Relaxed surfaces of Sc2ZrN3 (P2/m)

Miller indices refer to the conventional cell with roughly a = 6.4 Å, b = 4.5 Å, c = 10.1 Å, beta = 108.4°. A slab's termination, or an adsorbate's site, needn't be the most stable one. Unless it was free, the lattice is the bulk crystal's, which may come from another functional.

A (010) slab (36 N, 24 Sc and 12 Zr atoms), relaxed in r2SCAN+rVV10 with the first 24 atoms held:
72
Lattice="6.3853 0 0 -3.1849 9.5772 0 0 0 26.2918" pbc="T T F"
N 0 0 12.017
N 3.193 0 12.017
Sc 1.591 1.609 12.017
Zr 4.8 1.606 12.017
N 0.006 3.197 12.017
N 3.195 3.195 12.017
Sc -1.592 4.789 12.017
Zr 1.6 4.789 12.017
N 0.005 6.382 12.017
N 3.194 6.381 12.017
Zr -1.6 7.971 12.017
Sc 1.61 7.968 12.017
Sc 0 0 14.275
Zr 3.193 0 14.275
N 1.604 1.59 14.275
N 4.797 1.604 14.275
Sc 0.002 3.194 14.275
Sc 3.202 3.213 14.275
N -1.592 4.789 14.275
N 1.6 4.789 14.275
Sc -0.001 6.364 14.275
Sc 3.199 6.383 14.275
N -1.597 7.973 14.275
N 1.596 7.988 14.275
N 0 0 7.505
N 3.193 0 7.49
N 0.005 3.195 7.499
N 3.196 3.196 7.51
N 0.005 6.381 7.51
N 3.195 6.383 7.499
Sc 1.594 1.603 7.575
Zr 4.795 1.601 7.595
Sc -1.592 4.789 7.59
Zr 1.6 4.789 7.601
Zr -1.595 7.976 7.595
Sc 1.607 7.975 7.575
N 1.602 1.594 9.74
N 4.8 1.607 9.718
N -1.592 4.789 9.742
N 1.6 4.789 9.713
N -1.6 7.97 9.718
N 1.598 7.983 9.74
Sc 0 0 9.776
Zr 3.193 0 9.774
Sc 0.003 3.19 9.778
Sc 3.2 3.206 9.779
Sc 0 6.371 9.779
Sc 3.198 6.387 9.778
Sc 1.586 1.612 16.525
Zr 4.803 1.61 16.52
Sc -1.592 4.789 16.528
Zr 1.6 4.789 16.52
Zr -1.603 7.967 16.52
Sc 1.614 7.966 16.525
N 0 0 16.555
N 3.193 0 16.572
N 0.005 3.195 16.559
N 3.196 3.195 16.556
N 0.004 6.382 16.556
N 3.196 6.382 16.559
Sc 0 0 18.735
Zr 3.193 0 18.706
Sc 0 3.199 18.735
Sc 3.199 3.216 18.736
Sc 0.001 6.361 18.736
Sc 3.201 6.378 18.735
N 1.613 1.581 18.774
N 4.787 1.59 18.783
N -1.592 4.789 18.762
N 1.6 4.789 18.757
N -1.587 7.987 18.783
N 1.587 7.996 18.774

A (101) slab (36 N, 24 Sc and 12 Zr atoms), relaxed in r2SCAN+rVV10 with the first 24 atoms held:
72
Lattice="4.5167 0 0 0 13.5393 0 0 0 26.3166" pbc="T T F"
Sc 0 0 12.036
N 2.258 0 12.036
N 0 2.257 12.025
Zr 2.258 2.256 12.022
Sc 0 4.523 12.017
N 2.258 4.515 12.034
N 0 6.77 12.036
Zr 2.258 6.77 12.036
N 2.258 9.024 12.038
N 0 11.282 12.047
Sc 0 9.016 12.055
Zr 2.258 11.283 12.05
N 0 0.01 14.295
Zr 0 2.257 14.294
N 2.258 2.257 14.294
N 0 4.504 14.294
Sc 2.258 4.527 14.29
Sc 0 6.772 14.294
N 2.258 6.77 14.289
N 0 9.026 14.294
Sc 2.258 9.026 14.294
Sc 0 11.281 14.295
N 2.258 11.282 14.3
Sc 2.258 13.525 14.299
N 2.258 0.005 7.528
N 0 2.258 7.527
N 2.258 4.514 7.534
N 0 6.769 7.527
N 2.258 9.02 7.527
N 0 11.282 7.497
Sc 0 0.013 7.594
Zr 2.258 2.262 7.621
Sc 0 4.515 7.618
Zr 2.258 6.766 7.623
Sc 0 9.011 7.595
Zr 2.258 11.281 7.608
N 2.258 2.259 9.723
N 2.258 6.768 9.737
N 2.258 11.281 9.737
Sc 2.258 0.005 9.798
Sc 0 2.259 9.806
N 0 4.515 9.763
Sc 2.258 4.517 9.802
Sc 0 6.77 9.8
N 0 9.028 9.759
Sc 2.258 9.017 9.803
Zr 0 11.28 9.8
N 0 13.536 9.757
Zr 2.258 2.255 16.55
Sc 0 4.504 16.543
Zr 2.258 6.769 16.525
Sc 0 9.043 16.525
Zr 2.258 11.285 16.538
N 0 2.255 16.592
N 2.258 4.513 16.579
N 0 6.772 16.584
N 2.258 9.029 16.574
N 0 11.282 16.579
Sc 0 13.532 16.561
N 2.258 13.537 16.577
Zr 0 6.774 18.731
Sc 2.258 9.054 18.747
Sc 0 2.237 18.754
N 2.258 2.257 18.781
N 0 4.538 18.793
Sc 2.258 4.486 18.754
N 2.258 6.772 18.819
N 0 9.004 18.79
Sc 0 11.298 18.752
N 2.258 11.28 18.768
N 0 13.536 18.781
Sc 2.258 13.538 18.758

A (10-2) slab (36 N, 24 Sc and 12 Zr atoms), relaxed in r2SCAN+rVV10 with the first 24 atoms held:
72
Lattice="4.5167 0 0 0 13.5503 0 0 0 26.2987" pbc="T T F"
Sc 0 0.019 12.037
N 2.258 0.002 12.029
N 0 2.258 12.027
Sc 2.258 2.258 12.027
Sc 0 4.497 12.017
N 2.258 4.514 12.025
N 0 6.775 12.037
Sc 2.258 6.771 12.013
Sc 0 9.033 12.027
N 2.258 9.033 12.027
N 0 11.292 12.018
Sc 2.258 11.296 12.041
N 0 -0.001 14.284
Zr 2.258 -0.001 14.284
Sc 0 2.257 14.282
N 2.258 2.252 14.283
N 0 4.505 14.283
Zr 2.258 4.502 14.284
Zr 0 6.775 14.284
N 2.258 6.775 14.284
N 0 9.044 14.285
Zr 2.258 9.047 14.283
Sc 0 11.292 14.286
N 2.258 11.297 14.284
N 0 2.259 7.543
N 0 6.773 7.544
Sc 0 0.032 7.557
N 2.258 0.003 7.554
Sc 2.258 2.266 7.569
Sc 0 4.516 7.573
N 2.258 4.516 7.568
Sc 2.258 6.765 7.572
Sc 0 9.001 7.558
N 2.258 9.03 7.556
N 0 11.292 7.552
Sc 2.258 11.293 7.552
N 0 0.013 9.742
N 2.258 2.264 9.747
N 0 4.515 9.747
N 2.258 6.768 9.748
N 0 9.02 9.741
N 2.258 11.293 9.738
Zr 2.258 0.011 9.781
Sc 0 2.258 9.776
Zr 2.258 4.515 9.783
Sc 0 6.772 9.776
Zr 2.258 9.023 9.781
Zr 0 11.293 9.771
Sc 2.258 2.256 16.506
Sc 0 4.532 16.513
Sc 2.258 6.781 16.526
Sc 0 9.045 16.521
Sc 2.258 11.288 16.51
Sc 0 13.522 16.504
N 0 2.255 16.592
N 2.258 4.517 16.587
N 0 6.777 16.554
N 2.258 9.036 16.59
N 0 11.293 16.559
N 2.258 13.546 16.582
Zr 0 2.257 18.692
Zr 2.258 4.542 18.691
Sc 0 6.786 18.705
Zr 2.258 9.033 18.697
Sc 0 11.282 18.703
Zr 2.258 13.524 18.689
N 2.258 2.255 18.816
N 0 4.52 18.805
N 2.258 6.783 18.792
N 0 9.036 18.79
N 2.258 11.287 18.786
N 0 13.545 18.801

A (20-3) slab (48 N, 32 Sc and 16 Zr atoms), relaxed in r2SCAN+rVV10 with the first 40 atoms held:
96
Lattice="4.5167 0 0 0 23.0299 0 0 0 25.192" pbc="T T F"
N 0 9.29 10.599
Zr 2.258 9.286 10.601
N 0 20.817 10.607
Sc 2.258 20.809 10.585
Sc 0 7.085 11.039
N 2.258 7.08 11.041
Sc 0 18.58 11.034
N 2.258 18.598 11.039
N 0 4.871 11.483
Zr 2.258 4.871 11.483
N 0 16.386 11.483
Sc 2.258 16.386 11.483
Sc 0 2.658 11.927
N 2.258 2.662 11.925
Sc 0 14.193 11.932
N 2.258 14.174 11.927
N 0 0.453 12.367
Zr 2.258 0.456 12.365
N 0 11.955 12.359
Sc 2.258 11.964 12.381
Sc 0 9.742 12.811
N 2.258 9.742 12.811
Zr 0 21.257 12.811
N 2.258 21.257 12.811
Sc 2.258 7.521 13.24
N 0 7.53 13.263
N 0 19.032 13.255
Zr 2.258 19.029 13.256
Sc 0 5.292 13.69
N 2.258 5.311 13.694
Sc 0 16.827 13.694
N 2.258 16.823 13.697
N 0 3.099 14.139
Sc 2.258 3.099 14.139
N 0 14.614 14.139
Zr 2.258 14.614 14.139
Sc 0 0.905 14.587
N 2.258 0.886 14.583
Sc 0 12.4 14.583
N 2.258 12.404 14.58
N 2.258 1.596 7.453
Sc 0 13.016 7.519
N 2.258 13.063 7.526
Zr 0 1.555 7.565
N 0 11.023 7.991
Sc 2.258 10.992 8.007
N 0 22.558 7.959
Zr 2.258 22.533 8.081
N 2.258 8.825 8.414
N 2.258 20.332 8.387
Sc 0 8.807 8.456
Sc 0 20.356 8.491
N 0 18.161 8.842
N 0 6.658 8.869
Sc 2.258 6.66 8.901
Zr 2.258 18.185 8.948
N 2.258 4.498 9.305
Sc 0 4.553 9.337
N 2.258 16.005 9.294
Sc 0 16.026 9.367
N 0 2.225 9.545
Sc 2.258 2.33 9.601
N 0 13.763 9.554
Zr 2.258 13.793 9.575
N 2.258 11.51 10.126
N 2.258 23.016 10.115
Zr 0 11.51 10.2
Sc 0 23.022 10.213
N 0 10.204 15.037
Zr 2.258 10.196 14.97
N 0 21.715 15.016
Sc 2.258 21.7 14.968
Zr 0 7.916 15.607
N 2.258 7.954 15.597
Sc 0 19.373 15.586
N 2.258 19.475 15.62
Zr 2.258 5.651 15.805
Sc 2.258 17.157 15.842
N 0 5.69 15.89
N 0 17.198 15.857
Sc 0 3.513 16.25
N 2.258 3.528 16.337
Sc 0 15.039 16.28
N 2.258 15.045 16.313
Zr 2.258 1.34 16.666
N 0 12.875 16.75
Sc 2.258 12.871 16.717
N 0 1.353 16.784
Sc 0 10.729 17.15
Sc 0 22.197 17.096
N 2.258 10.685 17.195
N 2.258 22.165 17.195
N 0 8.643 17.629
Zr 2.258 20.171 17.604
Sc 2.258 8.699 17.66
N 0 20.128 17.692

A (102) slab (48 N, 32 Sc and 16 Zr atoms), relaxed in r2SCAN+rVV10 with the first 40 atoms held:
96
Lattice="4.5167 0 0 0 18.6092 0 0 0 27.6182" pbc="T T F"
Zr 0 2.737 11.341
N 2.258 2.737 11.341
N 0 12.042 11.341
Zr 2.258 12.042 11.341
Sc 2.258 0.536 11.896
N 0 0.558 11.887
Sc 0 9.858 11.868
N 2.258 9.855 11.886
N 0 7.662 12.426
Zr 2.258 7.66 12.423
Sc 0 16.967 12.438
N 2.258 16.969 12.442
Sc 0 5.475 12.984
N 2.258 5.475 12.984
N 0 14.779 12.984
Sc 2.258 14.779 12.984
N 0 3.287 13.543
Zr 2.258 3.289 13.546
Sc 0 12.592 13.531
N 2.258 12.589 13.527
Sc 0 1.091 14.101
N 2.258 1.095 14.082
N 0 10.392 14.082
Sc 2.258 10.414 14.072
Zr 0 8.212 14.627
N 2.258 8.212 14.627
N 0 17.517 14.627
Zr 2.258 17.517 14.627
N 0 6.032 15.173
Sc 2.258 6.01 15.182
Sc 0 15.333 15.154
N 2.258 15.329 15.173
Sc 0 3.832 15.724
N 2.258 3.835 15.728
N 0 13.137 15.712
Zr 2.258 13.135 15.709
N 0 1.645 16.271
Sc 2.258 1.645 16.271
Sc 0 10.95 16.271
N 2.258 10.95 16.271
N 2.258 8.55 7.531
N 0 17.84 7.524
Sc 0 8.55 7.582
Sc 2.258 17.857 7.557
N 0 6.544 8.09
N 2.258 15.837 8.068
Zr 2.258 6.544 8.185
Zr 0 15.833 8.17
N 2.258 4.366 8.626
N 0 13.671 8.638
Sc 0 4.392 8.697
Sc 2.258 13.67 8.691
N 0 2.253 9.144
Zr 2.258 2.286 9.239
Sc 0 11.59 9.224
N 2.258 11.574 9.204
Sc 2.258 9.394 9.546
N 2.258 0.001 9.588
Sc 0 0.069 9.562
N 0 9.339 9.555
N 2.258 7.107 10.211
N 0 16.411 10.238
Sc 0 7.12 10.297
Zr 2.258 16.43 10.297
N 0 4.932 10.787
Sc 2.258 4.943 10.841
N 2.258 14.236 10.788
Sc 0 14.232 10.856
Zr 2.258 8.75 16.781
N 0 8.76 16.84
Sc 0 18.042 16.775
N 2.258 18.073 16.841
Sc 0 6.574 17.331
Sc 2.258 15.869 17.308
N 2.258 6.571 17.375
N 0 15.876 17.363
Zr 0 13.613 18.028
N 2.258 13.677 18.032
Zr 2.258 4.33 18.065
N 0 4.362 18.068
Sc 0 2.095 18.357
N 2.258 2.137 18.416
N 0 11.449 18.41
Sc 2.258 11.39 18.39
Zr 2.258 -0.001 18.881
Sc 0 9.309 18.92
N 0 0.025 18.991
N 2.258 9.324 18.961
Sc 0 16.482 19.426
N 0 7.163 19.507
Sc 2.258 7.192 19.463
N 2.258 16.445 19.517
N 2.258 5.14 20.04
Zr 2.258 14.479 20.026
Sc 0 5.214 20.057
N 0 14.438 20.124

A (10-3) slab (48 N, 32 Sc and 16 Zr atoms), relaxed in r2SCAN+rVV10 with the first 40 atoms held:
96
Lattice="4.5167 0 0 0 18.6225 0 0 0 27.6061" pbc="T T F"
N 0 8.767 11.335
Sc 2.258 8.767 11.335
Zr 0 18.078 11.335
N 2.258 18.078 11.335
N 0 1.657 11.885
Zr 2.258 1.661 11.885
Sc 0 10.942 11.867
N 2.258 10.957 11.879
Sc 0 3.838 12.431
N 2.258 3.843 12.431
N 0 13.147 12.438
Sc 2.258 13.149 12.415
N 0 6.029 12.977
Zr 2.258 6.029 12.977
Sc 0 15.34 12.977
N 2.258 15.34 12.977
Sc 0 8.22 13.522
N 2.258 8.215 13.522
N 0 17.534 13.515
Sc 2.258 17.532 13.538
Sc 0 1.116 14.086
N 2.258 1.101 14.074
N 0 10.401 14.068
Zr 2.258 10.397 14.068
N 0 3.291 14.618
Sc 2.258 3.291 14.618
Zr 0 12.602 14.618
N 2.258 12.602 14.618
Sc 0 5.466 15.151
N 2.258 5.481 15.163
N 0 14.803 15.169
Zr 2.258 14.807 15.169
N 0 7.671 15.722
Sc 2.258 7.673 15.699
Sc 0 16.984 15.715
N 2.258 16.989 15.715
N 0 0.553 16.26
Zr 2.258 0.553 16.26
Sc 0 9.864 16.26
N 2.258 9.864 16.26
N 0 2.902 7.471
Zr 2.258 2.938 7.592
Sc 0 12.332 7.556
N 2.258 12.262 7.568
N 2.258 4.944 8.068
N 0 14.285 8.101
Sc 2.258 14.305 8.15
Zr 0 4.959 8.197
N 0 7.162 8.601
N 2.258 16.443 8.649
Zr 2.258 7.115 8.726
Sc 0 16.418 8.669
Sc 0 9.218 9.242
N 2.258 9.264 9.191
N 0 18.548 9.195
Sc 2.258 18.519 9.191
N 0 11.481 9.543
Zr 2.258 11.453 9.548
Sc 0 2.098 9.581
N 2.258 2.187 9.573
N 0 4.404 10.221
N 2.258 13.689 10.232
Sc 2.258 4.367 10.295
Sc 0 13.702 10.293
N 2.258 6.585 10.763
N 0 15.87 10.773
Zr 2.258 15.867 10.833
Sc 0 6.577 10.851
N 2.258 2.746 16.813
Sc 0 2.757 16.767
N 0 12.063 16.81
Sc 2.258 12.065 16.765
Zr 2.258 4.926 17.301
Sc 0 14.26 17.315
N 0 4.922 17.357
N 2.258 14.239 17.386
N 2.258 7.121 18.029
Zr 0 7.178 18.049
N 0 16.466 18.05
Sc 2.258 16.525 18.057
Zr 2.258 9.423 18.346
Sc 0 0.109 18.379
N 2.258 0.085 18.39
N 0 9.379 18.425
N 0 2.178 18.945
Sc 2.258 2.195 18.916
Sc 0 11.518 18.878
N 2.258 11.49 18.978
Sc 0 4.302 19.45
Zr 2.258 13.668 19.415
N 2.258 4.344 19.49
N 0 13.675 19.507
N 0 6.351 20.036
Sc 0 15.678 20.025
Sc 2.258 6.302 20.06
N 2.258 15.678 20.071
